Relaxed structures from a DFT study of IrO(hfac) adsorbed on Ir(111)

They can include metastable forms and reference structures, such as a clean host or a free molecule. Learned potentials proposed many of the starting structures, and made any amorphous part.

A slab (C5F6HIr151O3), relaxed in rev-vdW-DF2 with the first 100 atoms held:
166
Lattice="13.643 0 0 -6.8215 11.8152 0 0 0 30" pbc="T T F"
Ir 1.364 0.788 6
Ir 4.093 0.788 6
Ir 6.821 0.788 6
Ir 9.55 0.788 6
Ir 12.279 0.788 6
Ir 0 3.151 6
Ir 2.729 3.151 6
Ir 5.457 3.151 6
Ir 8.186 3.151 6
Ir 10.914 3.151 6
Ir -1.364 5.514 6
Ir 1.364 5.514 6
Ir 4.093 5.514 6
Ir 6.822 5.514 6
Ir 9.55 5.514 6
Ir -2.729 7.877 6
Ir 0 7.877 6
Ir 2.729 7.877 6
Ir 5.457 7.877 6
Ir 8.186 7.877 6
Ir -4.093 10.24 6
Ir -1.364 10.24 6
Ir 1.364 10.24 6
Ir 4.093 10.24 6
Ir 6.822 10.24 6
Ir 0 0 8.228
Ir 2.729 0 8.228
Ir 5.457 0 8.228
Ir 8.186 0 8.228
Ir 10.914 0 8.228
Ir -1.364 2.363 8.228
Ir 1.364 2.363 8.228
Ir 4.093 2.363 8.228
Ir 6.822 2.363 8.228
Ir 9.55 2.363 8.228
Ir -2.729 4.726 8.228
Ir 0 4.726 8.228
Ir 2.729 4.726 8.228
Ir 5.457 4.726 8.228
Ir 8.186 4.726 8.228
Ir -4.093 7.089 8.228
Ir -1.364 7.089 8.228
Ir 1.364 7.089 8.228
Ir 4.093 7.089 8.228
Ir 6.821 7.089 8.228
Ir -5.457 9.452 8.228
Ir -2.729 9.452 8.228
Ir 0 9.452 8.228
Ir 2.729 9.452 8.228
Ir 5.457 9.452 8.228
Ir 0 1.575 10.456
Ir 2.729 1.575 10.456
Ir 5.457 1.575 10.456
Ir 8.186 1.575 10.456
Ir 10.914 1.575 10.456
Ir -1.364 3.938 10.456
Ir 1.364 3.938 10.456
Ir 4.093 3.938 10.456
Ir 6.822 3.938 10.456
Ir 9.55 3.938 10.456
Ir -2.729 6.301 10.456
Ir 0 6.301 10.456
Ir 2.729 6.301 10.456
Ir 5.457 6.301 10.456
Ir 8.186 6.301 10.456
Ir -4.093 8.665 10.456
Ir -1.364 8.665 10.456
Ir 1.364 8.665 10.456
Ir 4.093 8.665 10.456
Ir 6.821 8.665 10.456
Ir -5.457 11.027 10.456
Ir -2.729 11.027 10.456
Ir 0 11.027 10.456
Ir 2.729 11.027 10.456
Ir 5.457 11.027 10.456
Ir 1.364 0.788 12.684
Ir 4.093 0.788 12.684
Ir 6.821 0.788 12.684
Ir 9.55 0.788 12.684
Ir 12.279 0.788 12.684
Ir 0 3.151 12.684
Ir 2.729 3.151 12.684
Ir 5.457 3.151 12.684
Ir 8.186 3.151 12.684
Ir 10.914 3.151 12.684
Ir -1.364 5.514 12.684
Ir 1.364 5.514 12.684
Ir 4.093 5.514 12.684
Ir 6.822 5.514 12.684
Ir 9.55 5.514 12.684
Ir -2.729 7.877 12.684
Ir 0 7.877 12.684
Ir 2.729 7.877 12.684
Ir 5.457 7.877 12.684
Ir 8.186 7.877 12.684
Ir -4.093 10.24 12.684
Ir -1.364 10.24 12.684
Ir 1.364 10.24 12.684
Ir 4.093 10.24 12.684
Ir 6.822 10.24 12.684
Ir 0.009 0.002 14.891
Ir 10.919 0.024 14.925
Ir 9.562 2.349 14.942
Ir 1.369 2.361 14.893
Ir 4.099 2.362 14.891
Ir 6.831 2.353 14.905
Ir 12.275 2.358 14.912
Ir -2.727 4.722 14.902
Ir 0.002 4.733 14.899
Ir 2.725 4.731 14.896
Ir 5.455 4.726 14.898
Ir 8.187 4.721 14.891
Ir -4.086 7.085 14.89
Ir -1.362 7.107 14.922
Ir 1.358 7.114 14.914
Ir 4.086 7.089 14.896
Ir 6.819 7.087 14.89
Ir -2.722 9.447 14.912
Ir -0.009 9.446 14.92
Ir 2.71 9.445 14.915
Ir -5.454 9.454 14.894
Ir 5.452 9.455 14.892
Ir -4.061 11.799 14.941
Ir -1.361 11.795 14.947
Ir 1.37 11.808 14.893
Ir 0.021 1.575 17.078
Ir 2.726 1.595 17.086
Ir 5.434 1.613 17.075
Ir 8.141 1.643 17.146
Ir 1.375 3.935 17.083
Ir 6.819 3.939 17.075
Ir -1.348 3.953 17.083
Ir 4.08 3.959 17.085
Ir 9.541 3.98 17.084
Ir -2.744 6.274 17.081
Ir 0.005 6.269 17.075
Ir 2.732 6.302 17.083
Ir 5.458 6.3 17.079
Ir 8.17 6.298 17.077
Ir -4.152 8.638 17.054
Ir 4.092 8.651 17.071
Ir 6.81 8.658 17.079
Ir -5.459 11.026 17.077
Ir 2.822 10.967 17.075
Ir 5.51 11.014 17.076
Ir 0.022 11.077 17.076
Ir 10.959 1.611 17.184
Ir 1.363 8.693 17.238
Ir -2.714 11.032 17.17
Ir -1.414 8.595 17.26
Ir 8.992 0.335 19.143
O 10.535 1.362 19.101
O 0.554 10.828 19.149
C 0.711 9.417 19.184
O -2.282 10.626 19.152
C -0.619 8.742 19.255
C -1.946 9.338 19.287
H -0.571 7.755 19.725
F -4.23 8.84 19.887
F -2.763 7.254 20.232
C -2.936 8.597 20.212
F 2.827 9.575 20.34
F 1.754 7.672 20.441
C 1.592 9.008 20.377
F -2.752 9.049 21.473
F 1.016 9.408 21.541

A slab (C5F6HIr151O3), relaxed in rev-vdW-DF2 with the first 100 atoms held:
166
Lattice="13.643 0 0 -6.8215 11.8152 0 0 0 30" pbc="T T F"
Ir 1.364 0.788 6
Ir 4.093 0.788 6
Ir 6.821 0.788 6
Ir 9.55 0.788 6
Ir 12.279 0.788 6
Ir 0 3.151 6
Ir 2.729 3.151 6
Ir 5.457 3.151 6
Ir 8.186 3.151 6
Ir 10.914 3.151 6
Ir -1.364 5.514 6
Ir 1.364 5.514 6
Ir 4.093 5.514 6
Ir 6.822 5.514 6
Ir 9.55 5.514 6
Ir -2.729 7.877 6
Ir 0 7.877 6
Ir 2.729 7.877 6
Ir 5.457 7.877 6
Ir 8.186 7.877 6
Ir -4.093 10.24 6
Ir -1.364 10.24 6
Ir 1.364 10.24 6
Ir 4.093 10.24 6
Ir 6.822 10.24 6
Ir 0 0 8.228
Ir 2.729 0 8.228
Ir 5.457 0 8.228
Ir 8.186 0 8.228
Ir 10.914 0 8.228
Ir -1.364 2.363 8.228
Ir 1.364 2.363 8.228
Ir 4.093 2.363 8.228
Ir 6.822 2.363 8.228
Ir 9.55 2.363 8.228
Ir -2.729 4.726 8.228
Ir 0 4.726 8.228
Ir 2.729 4.726 8.228
Ir 5.457 4.726 8.228
Ir 8.186 4.726 8.228
Ir -4.093 7.089 8.228
Ir -1.364 7.089 8.228
Ir 1.364 7.089 8.228
Ir 4.093 7.089 8.228
Ir 6.821 7.089 8.228
Ir -5.457 9.452 8.228
Ir -2.729 9.452 8.228
Ir 0 9.452 8.228
Ir 2.729 9.452 8.228
Ir 5.457 9.452 8.228
Ir 0 1.575 10.456
Ir 2.729 1.575 10.456
Ir 5.457 1.575 10.456
Ir 8.186 1.575 10.456
Ir 10.914 1.575 10.456
Ir -1.364 3.938 10.456
Ir 1.364 3.938 10.456
Ir 4.093 3.938 10.456
Ir 6.822 3.938 10.456
Ir 9.55 3.938 10.456
Ir -2.729 6.301 10.456
Ir 0 6.301 10.456
Ir 2.729 6.301 10.456
Ir 5.457 6.301 10.456
Ir 8.186 6.301 10.456
Ir -4.093 8.665 10.456
Ir -1.364 8.665 10.456
Ir 1.364 8.665 10.456
Ir 4.093 8.665 10.456
Ir 6.821 8.665 10.456
Ir -5.457 11.027 10.456
Ir -2.729 11.027 10.456
Ir 0 11.027 10.456
Ir 2.729 11.027 10.456
Ir 5.457 11.027 10.456
Ir 1.364 0.788 12.684
Ir 4.093 0.788 12.684
Ir 6.821 0.788 12.684
Ir 9.55 0.788 12.684
Ir 12.279 0.788 12.684
Ir 0 3.151 12.684
Ir 2.729 3.151 12.684
Ir 5.457 3.151 12.684
Ir 8.186 3.151 12.684
Ir 10.914 3.151 12.684
Ir -1.364 5.514 12.684
Ir 1.364 5.514 12.684
Ir 4.093 5.514 12.684
Ir 6.822 5.514 12.684
Ir 9.55 5.514 12.684
Ir -2.729 7.877 12.684
Ir 0 7.877 12.684
Ir 2.729 7.877 12.684
Ir 5.457 7.877 12.684
Ir 8.186 7.877 12.684
Ir -4.093 10.24 12.684
Ir -1.364 10.24 12.684
Ir 1.364 10.24 12.684
Ir 4.093 10.24 12.684
Ir 6.822 10.24 12.684
Ir 2.731 0.004 14.901
Ir 5.46 0.003 14.893
Ir 8.187 0.023 14.932
Ir 10.91 0.002 14.902
Ir 6.831 2.346 14.905
Ir -1.364 2.367 14.897
Ir 1.367 2.369 14.896
Ir 4.095 2.385 14.937
Ir 9.547 2.366 14.925
Ir -0.002 4.73 14.901
Ir 2.74 4.726 14.908
Ir 5.459 4.725 14.874
Ir 8.205 4.72 14.896
Ir 10.909 4.724 14.907
Ir -1.376 7.088 14.899
Ir 1.363 7.093 14.891
Ir 4.108 7.082 14.917
Ir 6.809 7.072 14.941
Ir 9.536 7.074 14.912
Ir 5.457 9.449 14.9
Ir 8.182 9.447 14.907
Ir -2.735 9.45 14.899
Ir -0.002 9.46 14.898
Ir 2.724 9.457 14.904
Ir -6.82 11.814 14.895
Ir 6.84 3.907 16.99
Ir 10.948 1.543 17.07
Ir 0.009 1.575 17.079
Ir 2.726 1.587 17.089
Ir 5.443 1.55 17.073
Ir -1.341 3.947 17.071
Ir 1.352 3.944 17.088
Ir -2.754 6.312 17.082
Ir -0.015 6.309 17.082
Ir 2.663 6.336 17.058
Ir 8.171 6.31 17.146
Ir -4.098 8.668 17.083
Ir -1.373 8.669 17.085
Ir 1.345 8.674 17.081
Ir 4.079 8.689 17.085
Ir 6.816 8.689 17.096
Ir -5.457 11.04 17.086
Ir -2.738 11.02 17.086
Ir -0.019 11.013 17.087
Ir 2.737 11.022 17.087
Ir 5.462 11.029 17.088
Ir 8.167 1.597 17.241
Ir 4.093 3.938 17.152
Ir 9.607 3.912 17.202
Ir 5.428 6.359 17.251
O 4.786 5.182 18.773
Ir 6.74 5.022 19.152
C 9.24 3.606 19.32
C 8.472 2.283 19.359
H 9.094 1.44 19.686
O 8.597 4.743 19.749
C 7.197 2.286 20.033
F 11.244 2.394 19.952
O 6.429 3.274 20.236
C 10.488 3.494 20.232
F -2.355 4.572 20.159
F 0.569 11.718 20.346
F 5.393 0.782 20.488
C 6.699 0.997 20.728
F 10.092 3.365 21.524
F 6.866 1.144 22.062

A slab (C5F6HIr151O3), relaxed in rev-vdW-DF2 with the first 100 atoms held:
166
Lattice="13.643 0 0 -6.8215 11.8152 0 0 0 30" pbc="T T F"
Ir 1.364 0.788 6
Ir 4.093 0.788 6
Ir 6.821 0.788 6
Ir 9.55 0.788 6
Ir 12.279 0.788 6
Ir 0 3.151 6
Ir 2.729 3.151 6
Ir 5.457 3.151 6
Ir 8.186 3.151 6
Ir 10.914 3.151 6
Ir -1.364 5.514 6
Ir 1.364 5.514 6
Ir 4.093 5.514 6
Ir 6.822 5.514 6
Ir 9.55 5.514 6
Ir -2.729 7.877 6
Ir 0 7.877 6
Ir 2.729 7.877 6
Ir 5.457 7.877 6
Ir 8.186 7.877 6
Ir -4.093 10.24 6
Ir -1.364 10.24 6
Ir 1.364 10.24 6
Ir 4.093 10.24 6
Ir 6.822 10.24 6
Ir 0 0 8.228
Ir 2.729 0 8.228
Ir 5.457 0 8.228
Ir 8.186 0 8.228
Ir 10.914 0 8.228
Ir -1.364 2.363 8.228
Ir 1.364 2.363 8.228
Ir 4.093 2.363 8.228
Ir 6.822 2.363 8.228
Ir 9.55 2.363 8.228
Ir -2.729 4.726 8.228
Ir 0 4.726 8.228
Ir 2.729 4.726 8.228
Ir 5.457 4.726 8.228
Ir 8.186 4.726 8.228
Ir -4.093 7.089 8.228
Ir -1.364 7.089 8.228
Ir 1.364 7.089 8.228
Ir 4.093 7.089 8.228
Ir 6.821 7.089 8.228
Ir -5.457 9.452 8.228
Ir -2.729 9.452 8.228
Ir 0 9.452 8.228
Ir 2.729 9.452 8.228
Ir 5.457 9.452 8.228
Ir 0 1.575 10.456
Ir 2.729 1.575 10.456
Ir 5.457 1.575 10.456
Ir 8.186 1.575 10.456
Ir 10.914 1.575 10.456
Ir -1.364 3.938 10.456
Ir 1.364 3.938 10.456
Ir 4.093 3.938 10.456
Ir 6.822 3.938 10.456
Ir 9.55 3.938 10.456
Ir -2.729 6.301 10.456
Ir 0 6.301 10.456
Ir 2.729 6.301 10.456
Ir 5.457 6.301 10.456
Ir 8.186 6.301 10.456
Ir -4.093 8.665 10.456
Ir -1.364 8.665 10.456
Ir 1.364 8.665 10.456
Ir 4.093 8.665 10.456
Ir 6.821 8.665 10.456
Ir -5.457 11.027 10.456
Ir -2.729 11.027 10.456
Ir 0 11.027 10.456
Ir 2.729 11.027 10.456
Ir 5.457 11.027 10.456
Ir 1.364 0.788 12.684
Ir 4.093 0.788 12.684
Ir 6.821 0.788 12.684
Ir 9.55 0.788 12.684
Ir 12.279 0.788 12.684
Ir 0 3.151 12.684
Ir 2.729 3.151 12.684
Ir 5.457 3.151 12.684
Ir 8.186 3.151 12.684
Ir 10.914 3.151 12.684
Ir -1.364 5.514 12.684
Ir 1.364 5.514 12.684
Ir 4.093 5.514 12.684
Ir 6.822 5.514 12.684
Ir 9.55 5.514 12.684
Ir -2.729 7.877 12.684
Ir 0 7.877 12.684
Ir 2.729 7.877 12.684
Ir 5.457 7.877 12.684
Ir 8.186 7.877 12.684
Ir -4.093 10.24 12.684
Ir -1.364 10.24 12.684
Ir 1.364 10.24 12.684
Ir 4.093 10.24 12.684
Ir 6.822 10.24 12.684
Ir 2.725 0 14.896
Ir 5.465 0.013 14.916
Ir 8.189 0.005 14.891
Ir 9.533 2.346 14.942
Ir -1.364 2.366 14.896
Ir 1.36 2.366 14.89
Ir 4.084 2.378 14.914
Ir 6.824 2.377 14.941
Ir -2.729 4.728 14.893
Ir 0.002 4.732 14.895
Ir 2.737 4.727 14.907
Ir 5.451 4.728 14.916
Ir 8.18 4.721 14.911
Ir -4.092 7.091 14.893
Ir -1.358 7.102 14.893
Ir 1.365 7.094 14.894
Ir 4.107 7.075 14.905
Ir 6.813 7.078 14.913
Ir 2.733 9.448 14.904
Ir 5.459 9.44 14.898
Ir 8.186 9.445 14.901
Ir -2.727 9.458 14.898
Ir 0.004 9.489 14.939
Ir 4.1 11.812 14.897
Ir 6.821 11.811 14.892
Ir 5.326 1.548 17.067
Ir -0.007 1.571 17.082
Ir 2.687 1.556 17.074
Ir 10.95 1.573 17.082
Ir 1.328 3.94 17.072
Ir -1.355 3.95 17.083
Ir 6.877 3.987 17.105
Ir 9.603 3.956 17.077
Ir -2.716 6.321 17.085
Ir -0.003 6.31 17.08
Ir 2.699 6.341 17.066
Ir 8.226 6.33 17.07
Ir 4.113 8.642 17.085
Ir -4.086 8.666 17.084
Ir -1.361 8.679 17.087
Ir 1.365 8.665 17.085
Ir 6.822 8.666 17.088
Ir -5.47 11.012 17.086
Ir -2.756 11.019 17.085
Ir 2.785 10.978 17.073
Ir 5.477 11.02 17.083
Ir 8.327 1.532 17.219
Ir 4.006 3.935 17.173
Ir 5.463 6.265 17.242
Ir -0.004 11.043 17.168
O 7.414 0.495 18.794
Ir 6.686 2.284 19.082
O 6.647 4.404 19.143
C 5.522 5.282 19.174
C 4.225 4.516 19.277
H 3.38 5.18 19.497
C 4.149 3.312 20.075
O 5.054 2.458 20.311
F 6.91 6.897 20.288
F 1.807 3.769 20.406
C 5.741 6.234 20.362
F 4.741 7.14 20.454
F 2.476 1.699 20.614
C 2.829 2.983 20.811
F 5.751 5.526 21.528
F 3.001 3.177 22.136

A slab (C5F6HIr151O3), relaxed in rev-vdW-DF2 with the first 100 atoms held:
166
Lattice="13.643 0 0 -6.8215 11.8152 0 0 0 30" pbc="T T F"
Ir 1.364 0.788 6
Ir 4.093 0.788 6
Ir 6.821 0.788 6
Ir 9.55 0.788 6
Ir 12.279 0.788 6
Ir 0 3.151 6
Ir 2.729 3.151 6
Ir 5.457 3.151 6
Ir 8.186 3.151 6
Ir 10.914 3.151 6
Ir -1.364 5.514 6
Ir 1.364 5.514 6
Ir 4.093 5.514 6
Ir 6.822 5.514 6
Ir 9.55 5.514 6
Ir -2.729 7.877 6
Ir 0 7.877 6
Ir 2.729 7.877 6
Ir 5.457 7.877 6
Ir 8.186 7.877 6
Ir -4.093 10.24 6
Ir -1.364 10.24 6
Ir 1.364 10.24 6
Ir 4.093 10.24 6
Ir 6.822 10.24 6
Ir 0 0 8.228
Ir 2.729 0 8.228
Ir 5.457 0 8.228
Ir 8.186 0 8.228
Ir 10.914 0 8.228
Ir -1.364 2.363 8.228
Ir 1.364 2.363 8.228
Ir 4.093 2.363 8.228
Ir 6.822 2.363 8.228
Ir 9.55 2.363 8.228
Ir -2.729 4.726 8.228
Ir 0 4.726 8.228
Ir 2.729 4.726 8.228
Ir 5.457 4.726 8.228
Ir 8.186 4.726 8.228
Ir -4.093 7.089 8.228
Ir -1.364 7.089 8.228
Ir 1.364 7.089 8.228
Ir 4.093 7.089 8.228
Ir 6.821 7.089 8.228
Ir -5.457 9.452 8.228
Ir -2.729 9.452 8.228
Ir 0 9.452 8.228
Ir 2.729 9.452 8.228
Ir 5.457 9.452 8.228
Ir 0 1.575 10.456
Ir 2.729 1.575 10.456
Ir 5.457 1.575 10.456
Ir 8.186 1.575 10.456
Ir 10.914 1.575 10.456
Ir -1.364 3.938 10.456
Ir 1.364 3.938 10.456
Ir 4.093 3.938 10.456
Ir 6.822 3.938 10.456
Ir 9.55 3.938 10.456
Ir -2.729 6.301 10.456
Ir 0 6.301 10.456
Ir 2.729 6.301 10.456
Ir 5.457 6.301 10.456
Ir 8.186 6.301 10.456
Ir -4.093 8.665 10.456
Ir -1.364 8.665 10.456
Ir 1.364 8.665 10.456
Ir 4.093 8.665 10.456
Ir 6.821 8.665 10.456
Ir -5.457 11.027 10.456
Ir -2.729 11.027 10.456
Ir 0 11.027 10.456
Ir 2.729 11.027 10.456
Ir 5.457 11.027 10.456
Ir 1.364 0.788 12.684
Ir 4.093 0.788 12.684
Ir 6.821 0.788 12.684
Ir 9.55 0.788 12.684
Ir 12.279 0.788 12.684
Ir 0 3.151 12.684
Ir 2.729 3.151 12.684
Ir 5.457 3.151 12.684
Ir 8.186 3.151 12.684
Ir 10.914 3.151 12.684
Ir -1.364 5.514 12.684
Ir 1.364 5.514 12.684
Ir 4.093 5.514 12.684
Ir 6.822 5.514 12.684
Ir 9.55 5.514 12.684
Ir -2.729 7.877 12.684
Ir 0 7.877 12.684
Ir 2.729 7.877 12.684
Ir 5.457 7.877 12.684
Ir 8.186 7.877 12.684
Ir -4.093 10.24 12.684
Ir -1.364 10.24 12.684
Ir 1.364 10.24 12.684
Ir 4.093 10.24 12.684
Ir 6.822 10.24 12.684
Ir 1.364 2.357 14.892
Ir 4.095 2.361 14.892
Ir 6.827 2.363 14.892
Ir 9.557 2.362 14.898
Ir 12.281 2.356 14.9
Ir -2.719 4.734 14.896
Ir 0.003 4.729 14.886
Ir 2.733 4.722 14.888
Ir 5.458 4.724 14.885
Ir 8.192 4.73 14.887
Ir -4.082 7.096 14.9
Ir -1.357 7.119 14.94
Ir 1.364 7.091 14.895
Ir 4.101 7.099 14.917
Ir 6.825 7.098 14.896
Ir -2.697 9.444 14.93
Ir -5.45 9.461 14.892
Ir 0.012 9.455 14.894
Ir 2.745 9.458 14.931
Ir 5.453 9.467 14.927
Ir -4.093 11.813 14.897
Ir -1.357 11.807 14.902
Ir 1.376 11.809 14.904
Ir 6.803 11.804 14.929
Ir 4.08 11.794 14.953
Ir 0.016 1.588 17.081
Ir 2.73 1.585 17.081
Ir 5.452 1.587 17.069
Ir 8.187 1.634 17.07
Ir 10.92 1.625 17.068
Ir -1.355 3.948 17.078
Ir 1.367 3.925 17.082
Ir 4.102 3.939 17.079
Ir 6.825 3.95 17.077
Ir 9.557 3.968 17.078
Ir -2.728 6.296 17.089
Ir 0.018 6.275 17.073
Ir 2.72 6.263 17.064
Ir 5.481 6.27 17.066
Ir 8.189 6.302 17.081
Ir 1.431 8.563 17.09
Ir 4.125 8.614 17.128
Ir -4.082 8.667 17.086
Ir 6.883 8.659 17.064
Ir -5.447 11.034 17.084
Ir -2.742 11.052 17.074
Ir -0.025 11.137 17.096
Ir -1.362 8.674 17.242
Ir 5.436 11.029 17.226
Ir 2.694 11.103 17.386
O -0.77 9.061 19.101
Ir 0.932 9.874 19.095
O 4.561 8.536 19.221
C 4.856 10.913 19.336
C 3.345 11.226 19.396
C 5.175 9.543 19.668
F 10.779 1.741 19.765
H 5.471 11.635 19.886
O 2.554 10.3 20.081
C 9.967 0.726 20.193
F 8.697 1.175 20.154
F 6.753 8.025 20.632
F 7.247 10.154 20.692
C 6.238 9.257 20.75
F 10.286 0.518 21.491
F 5.655 9.364 21.968
